Relaxed structures from a DFT study of interstitial N in SiC (P63mc); 4H polytype

They can include metastable forms, forms that only their symmetry keeps from distorting, and reference structures, such as a clean host or a free molecule. Many lattices were held, and may come from another functional. Learned potentials proposed many of the starting structures, and made any amorphous part.

A supercell with the defect (80 C, 1 N and 80 Si atoms, charge -1), relaxed in r2SCAN:
161
Lattice="-6.1558 10.6622 0 7.6948 -2.6655 -10.0772 -12.3116 -5.3311 0" pbc="T T T"
Si -3.115 -5.334 -10.074
Si -4.627 -2.666 -10.073
Si -1.557 -2.655 -10.076
Si -0.013 0.018 -10.067
Si 3.071 -0.01 -10.075
Si 6.14 -0.005 -10.074
Si -1.536 2.666 -10.075
Si -0.089 -5.314 -10.005
Si 1.483 -2.603 -10.003
C -3.097 5.342 -8.277
C -6.163 -5.331 -8.184
C -3.089 -5.343 -8.188
C -7.695 -2.665 -8.187
C -4.615 -2.671 -8.182
C -1.536 -2.664 -8.191
C 4.616 -2.67 -8.199
C -9.234 -0.002 -8.188
C -6.155 -0.002 -8.189
C -3.08 -0.001 -8.187
C -0.001 0.01 -8.177
C 3.076 0.003 -8.184
C -10.775 2.664 -8.189
C -7.697 2.66 -8.188
C -4.615 2.667 -8.199
C -1.538 2.667 -8.19
C 1.54 2.666 -8.188
C 0.001 5.329 -8.195
C 1.533 -2.629 -8.139
C -6.19 5.32 -8.143
Si -4.624 -6.222 -7.554
Si -3.065 -3.566 -7.566
Si -7.696 -0.887 -7.557
Si -4.618 -0.89 -7.553
Si -1.539 -0.887 -7.555
Si 4.611 -0.896 -7.559
Si -9.236 1.774 -7.558
Si -6.15 1.778 -7.562
Si -3.079 1.781 -7.565
Si -0.006 1.786 -7.555
Si 3.077 1.778 -7.555
Si 1.533 4.442 -7.56
Si -4.599 4.457 -7.591
Si -1.576 4.464 -7.605
Si -3.083 7.084 -7.59
Si -0.005 7.104 -7.566
Si -6.16 -3.554 -7.549
Si 0.003 -3.555 -7.548
Si 1.538 -0.871 -7.528
Si -7.706 4.429 -7.539
C -7.693 -6.218 -5.663
C -3.033 -3.58 -5.688
C -9.236 -3.55 -5.66
C -10.777 -0.889 -5.663
C -7.704 -0.883 -5.664
C -4.621 -0.897 -5.655
C -1.533 -0.896 -5.66
C -12.308 1.776 -5.668
C -9.235 1.776 -5.661
C -6.152 1.768 -5.667
C -3.078 1.768 -5.67
C -0.004 1.776 -5.662
C -10.771 4.444 -5.659
C -7.686 4.423 -5.659
C -4.607 4.432 -5.676
C -1.543 4.442 -5.685
C -6.13 7.099 -5.664
C -3.066 7.104 -5.676
C -6.157 -3.544 -5.649
C 1.545 -0.878 -5.64
Si -4.566 -2.694 -5.066
Si -1.546 2.668 -5.051
Si -3.074 5.327 -5.052
Si -9.225 -5.323 -5.026
Si -6.153 -5.324 -5.035
Si -1.501 -2.68 -5.043
Si -7.704 -2.649 -5.028
Si -9.242 0.002 -5.033
Si -6.166 -0.007 -5.031
Si -3.078 -0.009 -5.04
Si 0.001 0.001 -5.03
Si -10.772 2.666 -5.037
Si -7.688 2.656 -5.037
Si -4.613 2.658 -5.043
Si 1.53 2.665 -5.039
Si -9.211 5.309 -5.036
Si -6.139 5.317 -5.047
Si -0.01 5.328 -5.049
Si -4.593 7.994 -5.042
Si -1.535 7.995 -5.046
C -4.231 -2.873 -3.268
C -10.82 -2.667 -3.152
C -12.323 -0.004 -3.155
C -6.215 0.041 -3.15
C -3.078 -0.023 -3.157
C -13.831 2.669 -3.154
C -7.686 2.658 -3.153
C -1.555 2.657 -3.158
C -9.156 5.238 -3.164
C -6.121 5.31 -3.155
C -3.068 5.321 -3.155
C -12.297 5.353 -3.154
C -7.553 7.97 -3.168
C -4.56 7.994 -3.152
C -9.214 -5.316 -3.139
C -7.798 -2.633 -3.15
C -9.26 0.011 -3.14
C 0.007 -0.004 -3.144
C -4.615 2.636 -3.15
C -10.771 2.667 -3.148
Si -2.91 -1.809 -2.56
Si -10.771 -4.441 -2.517
Si -7.675 -4.402 -2.501
Si -12.343 -1.78 -2.52
Si -9.318 -1.769 -2.512
Si -4.633 0.847 -2.506
Si -13.851 0.889 -2.522
Si -10.794 0.895 -2.517
Si -7.725 0.926 -2.51
Si -1.543 0.881 -2.52
Si -9.208 3.521 -2.515
Si -6.144 3.537 -2.52
Si -3.087 3.541 -2.522
Si -15.358 3.562 -2.518
Si -12.303 3.567 -2.52
Si -10.676 6.122 -2.547
Si -7.655 6.194 -2.527
Si -4.595 6.214 -2.524
Si -6.085 8.876 -2.52
Si -6.491 -1.598 -2.333
N -5.108 -2.455 -2.216
C -10.744 6.165 -0.655
C -9.179 8.887 -0.67
C -10.776 -4.443 -0.624
C -12.341 -1.777 -0.623
C -9.303 -1.77 -0.616
C -13.856 0.888 -0.624
C -10.791 0.895 -0.621
C -7.729 0.931 -0.616
C -4.636 0.872 -0.611
C -1.543 0.889 -0.625
C -3.089 3.549 -0.624
C -15.379 3.558 -0.623
C -12.316 3.558 -0.626
C -9.235 3.553 -0.62
C -6.157 3.551 -0.622
C -13.849 6.246 -0.609
C -7.683 6.212 -0.628
C -4.61 6.219 -0.625
C -6.135 8.881 -0.625
C -6.386 -1.647 -0.459
Si -10.871 8.046 -0.356
Si -3.082 -0.023 -0.014
Si -16.918 2.666 0
Si -13.847 2.667 0
Si -10.777 2.672 0
Si -15.385 5.336 0
Si -12.295 5.344 -0.012
Si -6.152 5.33 -0.002
Si -3.08 5.327 0
Si -7.689 7.993 -0.006
Si -6.158 10.657 -0.003
